Relaxed structures from a DFT study of Si substituting for Ni at the coincidence interface of NiAl(110) with Si-terminated 3C-SiC(111)

They can include metastable forms and reference structures, such as a clean host or a free molecule. Learned potentials proposed many of the starting structures, and made any amorphous part.

A slab (Al60C56Ni59Si57, net moment 1.9 μB), relaxed in r2SCAN with the first 48 atoms held:
232
Lattice="0 8.0993 0 -14.3177 0 0 0 0 33.24" pbc="T T F"
Si -14.271 0.016 14.029
Si -2.995 0.574 14.04
Si -0.983 2.911 14
Si -4.018 3.498 13.998
Si -13.252 5.197 14.044
Si -1.98 5.768 14.022
Si -5.034 6.35 14.031
Si -8.126 6.944 14.022
Si -6.059 1.154 14.105
Si -9.154 1.729 14.142
Si -12.248 2.318 14.051
Si -7.07 4.089 14.058
Si -10.185 4.643 14.057
Si -11.228 7.547 14.056
C -2.678 2.324 14.635
C -5.705 2.917 14.592
C -0.622 4.632 14.622
C -3.672 5.217 14.618
C -12.92 6.954 14.571
C -1.64 7.537 14.625
C -4.682 0.003 14.721
C -10.888 1.192 14.744
C -13.958 1.771 14.692
C -8.787 3.513 14.713
C -11.867 4.051 14.686
C -6.752 5.821 14.674
C -9.829 6.373 14.699
C -7.776 0.564 14.789
Al -10.721 2.905 16.445
Ni -0.546 0.825 16.458
Ni -3.714 1.017 16.47
Al -13.605 2.851 16.503
Al -2.242 3.004 16.506
Al -5.167 3.062 16.527
Ni -9.293 4.966 16.465
Al -13.447 6.874 16.506
Al -2.092 6.977 16.52
Al -7.948 3.015 16.563
Ni -12.108 4.766 16.646
Ni -0.666 4.854 16.634
Ni -3.642 5.084 16.633
Ni -6.503 5.178 16.638
Al -10.624 6.894 16.598
Al -7.863 7.052 16.592
Al -5.022 7.127 16.579
Ni -11.882 0.852 16.651
Ni -6.678 0.978 16.685
Ni -9.283 0.918 16.761
Si -3.042 0.544 6.502
Si -6.115 1.131 6.514
Si -9.178 1.706 6.527
Si -12.237 2.282 6.518
Si -0.994 2.859 6.505
Si -4.072 3.437 6.508
Si -7.138 4.016 6.524
Si -10.189 4.599 6.529
Si -13.256 5.172 6.512
Si -2.015 5.748 6.5
Si -5.09 6.333 6.505
Si -8.151 6.918 6.52
Si -11.214 7.489 6.52
Si -14.284 8.064 6.506
C -7.808 0.56 7.126
C -10.874 1.133 7.127
C -13.941 1.711 7.104
C -2.697 2.289 7.098
C -5.767 2.871 7.121
C -8.83 3.446 7.137
C -11.888 4.025 7.122
C -0.642 4.603 7.099
C -3.718 5.184 7.096
C -6.787 5.762 7.113
C -9.846 6.344 7.125
C -12.914 6.918 7.111
C -1.67 7.493 7.096
C -4.743 8.077 7.102
Si -7.803 0.567 9.029
Si -10.869 1.142 9.028
Si -13.94 1.717 9.008
Si -2.695 2.296 9.002
Si -5.763 2.876 9.024
Si -8.825 3.453 9.039
Si -11.887 4.032 9.025
Si -0.64 4.612 9.001
Si -3.713 5.192 9.001
Si -6.781 5.771 9.016
Si -9.844 6.352 9.028
Si -12.912 6.925 9.014
Si -1.666 7.501 9.001
Si -4.737 8.083 9.007
C -12.57 0.569 9.635
C -1.327 1.146 9.613
C -4.396 1.723 9.628
C -13.591 3.458 9.622
C -2.342 4.042 9.605
C -5.413 4.623 9.626
C -8.479 5.201 9.643
C -11.542 5.778 9.639
C -0.294 6.355 9.62
C -3.368 6.934 9.616
C -6.436 7.513 9.633
C -7.46 2.304 9.662
C -10.523 2.88 9.66
C -9.501 8.096 9.651
Si -9.499 0.006 11.548
Si -12.574 0.575 11.53
Si -1.327 1.154 11.507
Si -4.392 1.73 11.529
Si -13.593 3.47 11.516
Si -2.34 4.053 11.497
Si -5.405 4.628 11.521
Si -8.472 5.2 11.537
Si -11.544 5.78 11.538
Si -0.29 6.361 11.52
Si -3.358 6.941 11.515
Si -6.424 7.523 11.53
Si -7.451 2.308 11.568
Si -10.519 2.886 11.562
C -14.276 0.018 12.13
C -3.024 0.584 12.138
C -0.978 2.897 12.112
C -4.033 3.478 12.106
C -13.238 5.202 12.133
C -1.99 5.793 12.117
C -5.059 6.376 12.136
C -8.129 6.952 12.148
C -6.089 1.149 12.181
C -9.153 1.736 12.216
C -12.23 2.316 12.159
C -7.105 4.06 12.155
C -10.169 4.632 12.163
C -11.192 7.53 12.16
Al -2.141 0.926 18.435
Al -13.556 0.881 18.5
Al -5.039 0.972 18.536
Ni -0.729 2.915 18.512
Ni -6.502 3.005 18.518
Ni -3.635 2.975 18.471
Al -2.143 4.974 18.55
Ni -12.107 6.943 18.517
Ni -3.558 7.023 18.532
Ni -0.652 6.974 18.453
Ni -12.139 2.876 18.551
Ni -9.331 2.939 18.552
Al -13.571 4.924 18.568
Al -10.702 4.938 18.572
Al -7.902 4.996 18.58
Al -5.034 5.016 18.581
Ni -9.277 7.005 18.62
Ni -6.452 7.056 18.619
Al -10.706 0.896 18.678
Al -7.893 0.948 18.697
Ni -3.56 0.913 20.505
Ni -0.717 0.932 20.491
Al -2.155 2.939 20.545
Ni -12.188 0.931 20.605
Ni -6.416 0.905 20.624
Al -13.611 2.937 20.566
Al -10.743 2.945 20.602
Al -5.007 2.948 20.567
Al -7.865 2.956 20.602
Ni -12.174 4.962 20.58
Ni -9.306 4.966 20.592
Ni -6.431 4.982 20.587
Ni -3.564 4.972 20.586
Ni -0.714 4.968 20.578
Al -13.596 6.994 20.561
Al -10.742 6.986 20.625
Al -7.868 6.993 20.649
Al -4.985 7.003 20.601
Al -2.121 7.004 20.554
Ni -9.305 0.923 20.695
Al -13.622 0.919 22.595
Al -10.76 0.919 22.638
Al -7.849 0.917 22.647
Al -4.979 0.919 22.607
Al -2.138 0.918 22.567
Ni -12.184 2.947 22.616
Ni -9.304 2.936 22.601
Ni -6.419 2.934 22.614
Ni -3.561 2.951 22.607
Ni -0.723 2.951 22.61
Al -13.6 4.974 22.608
Al -10.743 4.974 22.611
Al -7.865 4.969 22.617
Al -5.003 4.966 22.615
Al -2.138 4.972 22.606
Ni -12.197 7.004 22.634
Ni -3.561 6.986 22.628
Ni -0.707 6.988 22.614
Ni -9.301 7.005 22.666
Ni -6.417 6.992 22.66
Ni -12.175 0.906 24.648
Ni -9.308 0.942 24.628
Ni -3.562 0.918 24.614
Ni -0.711 0.913 24.612
Al -13.617 2.944 24.615
Al -10.756 2.945 24.628
Al -7.844 2.947 24.619
Al -4.997 2.946 24.625
Al -2.141 2.945 24.633
Ni -9.308 4.941 24.602
Ni -12.162 4.979 24.637
Ni -6.446 5.002 24.648
Ni -3.572 4.975 24.63
Ni -0.704 4.972 24.631
Al -10.725 6.991 24.635
Al -2.134 6.994 24.629
Ni -6.436 0.892 24.66
Al -13.588 6.992 24.679
Al -7.9 6.992 24.684
Al -4.986 6.996 24.661
Ni -9.276 2.946 26.498
Ni -3.574 2.948 26.549
Ni -12.278 2.944 26.552
Ni -6.372 2.947 26.558
Ni -0.71 2.946 26.553
Ni -12.045 6.996 26.605
Ni -6.42 7 26.569
Ni -3.534 6.995 26.567
Ni -0.745 6.993 26.564
Al -2.139 0.932 26.749
Al -7.856 0.991 26.727
Al -10.773 1.059 26.736
Al -10.767 4.835 26.728
Al -7.861 4.906 26.72
Al -2.14 4.96 26.748
Al -13.617 0.891 26.754
Al -4.98 0.913 26.761
Al -13.606 5 26.753
Al -4.992 4.982 26.758
Si -9.434 7 27.007

A slab (Al60C56Ni59Si57, net moment 9.6 μB), relaxed in r2SCAN with the first 48 atoms held:
232
Lattice="0 8.0993 0 -14.3177 0 0 0 0 33.24" pbc="T T F"
Si -14.271 0.016 14.029
Si -2.995 0.574 14.04
Si -0.983 2.911 14
Si -4.018 3.498 13.998
Si -13.252 5.197 14.044
Si -1.98 5.768 14.022
Si -5.034 6.35 14.031
Si -8.126 6.944 14.022
Si -6.059 1.154 14.105
Si -9.154 1.729 14.142
Si -12.248 2.318 14.051
Si -7.07 4.089 14.058
Si -10.185 4.643 14.057
Si -11.228 7.547 14.056
C -2.678 2.324 14.635
C -5.705 2.917 14.592
C -0.622 4.632 14.622
C -3.672 5.217 14.618
C -12.92 6.954 14.571
C -1.64 7.537 14.625
C -4.682 0.003 14.721
C -10.888 1.192 14.744
C -13.958 1.771 14.692
C -8.787 3.513 14.713
C -11.867 4.051 14.686
C -6.752 5.821 14.674
C -9.829 6.373 14.699
C -7.776 0.564 14.789
Al -10.721 2.905 16.445
Ni -0.546 0.825 16.458
Ni -3.714 1.017 16.47
Al -13.605 2.851 16.503
Al -2.242 3.004 16.506
Al -5.167 3.062 16.527
Ni -9.293 4.966 16.465
Al -13.447 6.874 16.506
Al -2.092 6.977 16.52
Al -7.948 3.015 16.563
Ni -12.108 4.766 16.646
Ni -0.666 4.854 16.634
Ni -3.642 5.084 16.633
Ni -6.503 5.178 16.638
Al -10.624 6.894 16.598
Al -7.863 7.052 16.592
Al -5.022 7.127 16.579
Ni -11.882 0.852 16.651
Ni -6.678 0.978 16.685
Ni -9.283 0.918 16.761
Si -8.504 5.167 4.742
Si -3.042 0.546 6.495
Si -6.12 1.125 6.478
Si -12.231 2.284 6.496
Si -0.993 2.861 6.494
Si -4.076 3.443 6.481
Si -7.207 4.078 6.489
Si -10.102 4.626 6.495
Si -13.249 5.178 6.489
Si -2.014 5.754 6.494
Si -8.174 6.823 6.49
Si -14.28 8.068 6.499
Si -9.174 1.719 6.569
Si -5.11 6.328 6.563
Si -11.199 7.477 6.579
C -5.802 2.89 7.044
C -7.816 0.516 7.055
C -10.874 1.136 7.125
C -13.937 1.715 7.097
C -2.702 2.293 7.087
C -11.851 4.038 7.054
C -0.638 4.605 7.089
C -3.718 5.183 7.093
C -12.916 6.917 7.112
C -1.669 7.498 7.092
C -4.746 8.084 7.095
C -8.831 3.424 7.214
C -6.772 5.768 7.196
C -9.861 6.352 7.211
Si -7.804 0.551 9.003
Si -10.868 1.144 9.035
Si -13.937 1.718 9.001
Si -2.696 2.299 8.993
Si -5.775 2.883 8.987
Si -11.872 4.038 8.996
Si -0.637 4.613 8.993
Si -3.714 5.189 9.002
Si -12.913 6.922 9.019
Si -1.667 7.503 8.998
Si -4.741 8.086 9.004
Si -8.825 3.444 9.072
Si -6.775 5.771 9.055
Si -9.85 6.354 9.069
C -12.57 0.568 9.633
C -1.327 1.149 9.605
C -4.403 1.732 9.606
C -13.58 3.462 9.602
C -2.339 4.042 9.599
C -5.409 4.614 9.631
C -11.548 5.774 9.65
C -0.297 6.355 9.617
C -3.37 6.935 9.611
C -6.435 7.519 9.641
C -9.497 0.003 9.659
C -7.454 2.289 9.65
C -10.529 2.881 9.667
C -8.478 5.198 9.67
Si -12.574 0.575 11.53
Si -1.327 1.155 11.502
Si -4.394 1.733 11.519
Si -13.588 3.472 11.507
Si -2.337 4.053 11.494
Si -5.402 4.621 11.523
Si -11.548 5.776 11.543
Si -0.292 6.361 11.519
Si -3.36 6.942 11.512
Si -6.425 7.527 11.534
Si -9.496 0.011 11.552
Si -7.446 2.302 11.563
Si -10.524 2.887 11.566
Si -8.472 5.199 11.551
C -14.277 0.018 12.128
C -3.026 0.586 12.131
C -0.975 2.898 12.106
C -4.029 3.477 12.106
C -13.242 5.202 12.133
C -1.991 5.793 12.114
C -5.06 6.374 12.133
C -6.086 1.149 12.182
C -9.152 1.74 12.216
C -12.233 2.316 12.159
C -7.103 4.055 12.155
C -10.172 4.631 12.168
C -8.128 6.954 12.153
C -11.192 7.53 12.159
Al -2.141 0.928 18.43
Ni -0.647 6.975 18.448
Al -13.551 0.882 18.499
Al -5.045 0.972 18.534
Ni -9.332 2.94 18.547
Ni -0.724 2.916 18.512
Ni -6.509 3.006 18.517
Ni -3.64 2.977 18.471
Al -2.143 4.975 18.544
Ni -12.1 6.945 18.518
Ni -3.562 7.025 18.526
Ni -12.131 2.876 18.551
Al -13.565 4.925 18.566
Al -10.699 4.939 18.573
Al -7.906 4.996 18.582
Al -5.04 5.018 18.579
Ni -9.277 7.007 18.625
Ni -6.461 7.057 18.621
Al -10.702 0.898 18.681
Al -7.898 0.951 18.7
Ni -3.564 0.916 20.493
Ni -0.712 0.934 20.482
Al -2.153 2.941 20.536
Al -2.122 7.007 20.533
Ni -12.176 0.933 20.606
Ni -6.429 0.907 20.625
Al -13.603 2.939 20.563
Al -10.736 2.949 20.613
Al -7.873 2.959 20.611
Al -5.014 2.951 20.562
Ni -12.162 4.967 20.577
Ni -9.307 4.971 20.598
Ni -6.444 4.986 20.587
Ni -3.568 4.974 20.571
Ni -0.708 4.972 20.563
Al -13.584 6.997 20.559
Al -10.732 6.989 20.641
Al -4.995 7.007 20.597
Ni -9.305 0.923 20.709
Al -7.879 6.997 20.666
Al -2.138 0.926 22.545
Al -13.624 0.922 22.578
Al -4.974 0.923 22.587
Ni -9.304 2.94 22.641
Ni -6.413 2.941 22.614
Ni -12.19 2.951 22.626
Ni -3.56 2.956 22.595
Ni -0.718 2.955 22.606
Al -13.601 4.98 22.588
Al -10.74 4.978 22.624
Al -7.868 4.973 22.628
Al -4.999 4.973 22.594
Al -2.137 4.972 22.581
Ni -3.552 6.991 22.604
Ni -0.721 6.994 22.584
Al -10.758 0.926 22.654
Al -7.849 0.925 22.66
Ni -12.17 7.01 22.653
Ni -9.306 7.014 22.73
Ni -6.435 6.996 22.678
Ni -12.205 0.911 24.622
Ni -6.398 0.906 24.625
Ni -3.55 0.928 24.593
Ni -0.727 0.929 24.593
Al -2.143 2.95 24.616
Al -13.612 2.95 24.627
Al -10.757 2.952 24.648
Al -7.844 2.952 24.642
Al -4.99 2.952 24.619
Ni -12.189 4.986 24.61
Ni -9.304 4.952 24.628
Ni -6.415 4.999 24.613
Ni -3.558 4.976 24.609
Ni -0.719 4.966 24.609
Al -13.634 6.996 24.61
Al -4.961 7 24.623
Al -2.135 6.999 24.609
Ni -9.303 0.948 24.65
Al -10.712 6.998 24.762
Al -7.9 6.999 24.771
Ni -12.229 2.945 26.549
Ni -0.729 2.949 26.541
Ni -6.372 2.951 26.541
Ni -3.558 2.953 26.536
Ni -12.29 7 26.539
Ni -6.314 7.004 26.544
Ni -3.53 6.998 26.546
Ni -0.743 6.996 26.541
Ni -9.299 2.945 26.565
Al -10.792 0.941 26.689
Al -7.808 0.947 26.69
Al -2.14 0.929 26.739
Al -10.787 4.954 26.686
Al -7.816 4.953 26.688
Al -2.14 4.97 26.74
Al -13.639 0.926 26.755
Al -4.96 0.928 26.753
Al -13.627 4.97 26.753
Al -4.972 4.974 26.75

A slab (Al60C56Ni59Si57, net moment 13.5 μB), relaxed in r2SCAN with the first 48 atoms held:
232
Lattice="0 8.0993 0 -14.3177 0 0 0 0 33.24" pbc="T T F"
Si -14.271 0.016 14.029
Si -2.995 0.574 14.04
Si -0.983 2.911 14
Si -4.018 3.498 13.998
Si -13.252 5.197 14.044
Si -1.98 5.768 14.022
Si -5.034 6.35 14.031
Si -8.126 6.944 14.022
Si -6.059 1.154 14.105
Si -9.154 1.729 14.142
Si -12.248 2.318 14.051
Si -7.07 4.089 14.058
Si -10.185 4.643 14.057
Si -11.228 7.547 14.056
C -2.678 2.324 14.635
C -5.705 2.917 14.592
C -0.622 4.632 14.622
C -3.672 5.217 14.618
C -12.92 6.954 14.571
C -1.64 7.537 14.625
C -4.682 0.003 14.721
C -10.888 1.192 14.744
C -13.958 1.771 14.692
C -8.787 3.513 14.713
C -11.867 4.051 14.686
C -6.752 5.821 14.674
C -9.829 6.373 14.699
C -7.776 0.564 14.789
Al -10.721 2.905 16.445
Ni -0.546 0.825 16.458
Ni -3.714 1.017 16.47
Al -13.605 2.851 16.503
Al -2.242 3.004 16.506
Al -5.167 3.062 16.527
Ni -9.293 4.966 16.465
Al -13.447 6.874 16.506
Al -2.092 6.977 16.52
Al -7.948 3.015 16.563
Ni -12.108 4.766 16.646
Ni -0.666 4.854 16.634
Ni -3.642 5.084 16.633
Ni -6.503 5.178 16.638
Al -10.624 6.894 16.598
Al -7.863 7.052 16.592
Al -5.022 7.127 16.579
Ni -11.882 0.852 16.651
Ni -6.678 0.978 16.685
Ni -9.283 0.918 16.761
Si -3.043 0.544 6.5
Si -6.114 1.128 6.512
Si -9.175 1.708 6.521
Si -12.237 2.284 6.515
Si -0.993 2.858 6.504
Si -4.071 3.438 6.506
Si -7.136 4.019 6.519
Si -10.193 4.599 6.524
Si -13.256 5.174 6.511
Si -2.016 5.751 6.499
Si -5.091 6.333 6.503
Si -8.155 6.916 6.517
Si -11.215 7.493 6.516
Si -14.284 8.065 6.504
C -7.809 0.558 7.125
C -10.873 1.135 7.126
C -13.941 1.709 7.106
C -2.697 2.289 7.099
C -5.767 2.869 7.12
C -8.83 3.448 7.134
C -11.892 4.026 7.124
C -0.644 4.603 7.098
C -3.719 5.183 7.098
C -6.787 5.764 7.114
C -9.85 6.344 7.125
C -12.915 6.918 7.112
C -1.67 7.495 7.097
C -4.743 8.076 7.104
Si -7.803 0.566 9.028
Si -10.869 1.142 9.028
Si -13.94 1.716 9.009
Si -2.695 2.296 9.003
Si -5.763 2.875 9.024
Si -8.824 3.454 9.037
Si -11.888 4.032 9.027
Si -0.641 4.611 9.002
Si -3.714 5.191 9.002
Si -6.781 5.771 9.017
Si -9.846 6.351 9.028
Si -12.912 6.924 9.015
Si -1.667 7.501 9.002
Si -4.738 8.082 9.009
C -12.569 0.569 9.634
C -1.327 1.146 9.613
C -4.396 1.723 9.628
C -13.592 3.458 9.622
C -2.343 4.041 9.605
C -5.414 4.623 9.625
C -8.479 5.201 9.642
C -11.542 5.778 9.64
C -0.294 6.355 9.62
C -3.368 6.933 9.616
C -6.436 7.513 9.634
C -9.501 8.096 9.649
C -7.46 2.304 9.66
C -10.523 2.881 9.659
Si -9.499 0.006 11.547
Si -12.573 0.575 11.53
Si -1.327 1.154 11.508
Si -4.392 1.73 11.529
Si -13.593 3.47 11.517
Si -2.34 4.053 11.498
Si -5.406 4.628 11.521
Si -8.472 5.2 11.536
Si -11.544 5.78 11.538
Si -0.29 6.361 11.52
Si -3.358 6.941 11.515
Si -6.425 7.523 11.53
Si -7.451 2.308 11.567
Si -10.519 2.886 11.561
C -14.276 0.018 12.13
C -3.024 0.584 12.137
C -0.978 2.897 12.111
C -4.033 3.479 12.106
C -13.239 5.202 12.132
C -1.99 5.793 12.116
C -5.059 6.376 12.135
C -8.129 6.952 12.147
C -6.089 1.149 12.18
C -9.153 1.736 12.214
C -12.23 2.316 12.158
C -7.105 4.06 12.154
C -10.169 4.632 12.162
C -11.192 7.531 12.16
Al -2.141 0.926 18.435
Al -13.556 0.881 18.5
Al -5.039 0.972 18.536
Ni -0.729 2.915 18.511
Ni -6.502 3.005 18.517
Ni -3.635 2.975 18.471
Al -2.143 4.974 18.55
Ni -12.107 6.943 18.517
Ni -3.557 7.023 18.531
Ni -0.652 6.974 18.453
Ni -12.138 2.876 18.551
Ni -9.331 2.938 18.552
Al -13.571 4.924 18.568
Al -10.702 4.938 18.572
Al -7.902 4.996 18.58
Al -5.034 5.016 18.581
Ni -9.277 7.006 18.62
Ni -6.452 7.056 18.619
Al -10.706 0.896 18.678
Al -7.893 0.948 18.698
Ni -3.56 0.913 20.505
Ni -0.717 0.932 20.491
Al -2.155 2.939 20.545
Ni -12.188 0.931 20.605
Ni -6.416 0.905 20.624
Al -13.61 2.936 20.566
Al -10.743 2.945 20.602
Al -5.007 2.948 20.567
Al -7.864 2.956 20.602
Ni -12.174 4.962 20.58
Ni -9.306 4.966 20.592
Ni -6.431 4.982 20.587
Ni -3.564 4.972 20.586
Ni -0.714 4.968 20.578
Al -13.596 6.994 20.561
Al -10.742 6.986 20.625
Al -7.867 6.993 20.649
Al -4.985 7.003 20.601
Al -2.121 7.004 20.553
Ni -9.305 0.922 20.695
Al -13.622 0.919 22.595
Al -10.759 0.919 22.638
Al -7.849 0.916 22.647
Al -4.979 0.919 22.607
Al -2.138 0.918 22.567
Ni -12.184 2.946 22.616
Ni -9.304 2.935 22.601
Ni -6.418 2.934 22.614
Ni -3.561 2.951 22.606
Ni -0.723 2.95 22.61
Al -13.6 4.974 22.608
Al -10.742 4.974 22.611
Al -7.864 4.969 22.617
Al -5.003 4.966 22.615
Al -2.138 4.971 22.605
Ni -12.197 7.004 22.634
Ni -3.561 6.986 22.627
Ni -0.707 6.988 22.614
Ni -9.301 7.005 22.666
Ni -6.417 6.992 22.66
Ni -12.174 0.906 24.648
Ni -9.308 0.942 24.627
Ni -3.562 0.918 24.614
Ni -0.711 0.913 24.611
Al -13.616 2.944 24.615
Al -10.756 2.944 24.628
Al -7.843 2.946 24.619
Al -4.997 2.946 24.625
Al -2.141 2.945 24.633
Ni -9.307 4.941 24.602
Ni -12.161 4.978 24.637
Ni -6.446 5.002 24.648
Ni -3.572 4.975 24.63
Ni -0.704 4.972 24.631
Al -10.725 6.991 24.636
Al -2.133 6.994 24.629
Ni -6.435 0.892 24.66
Al -13.588 6.992 24.679
Al -7.9 6.992 24.684
Al -4.985 6.996 24.66
Ni -9.275 2.945 26.498
Ni -3.574 2.948 26.549
Ni -12.278 2.943 26.553
Ni -6.372 2.946 26.558
Ni -0.71 2.946 26.553
Ni -12.047 6.996 26.603
Ni -6.419 7 26.568
Ni -3.534 6.995 26.567
Ni -0.745 6.993 26.564
Al -2.139 0.931 26.748
Al -7.855 0.99 26.727
Al -10.772 1.058 26.736
Al -10.767 4.835 26.728
Al -7.861 4.906 26.721
Al -2.139 4.959 26.748
Al -13.617 0.891 26.754
Al -4.98 0.913 26.76
Al -13.606 4.999 26.753
Al -4.991 4.982 26.758
Si -9.434 6.999 27.008
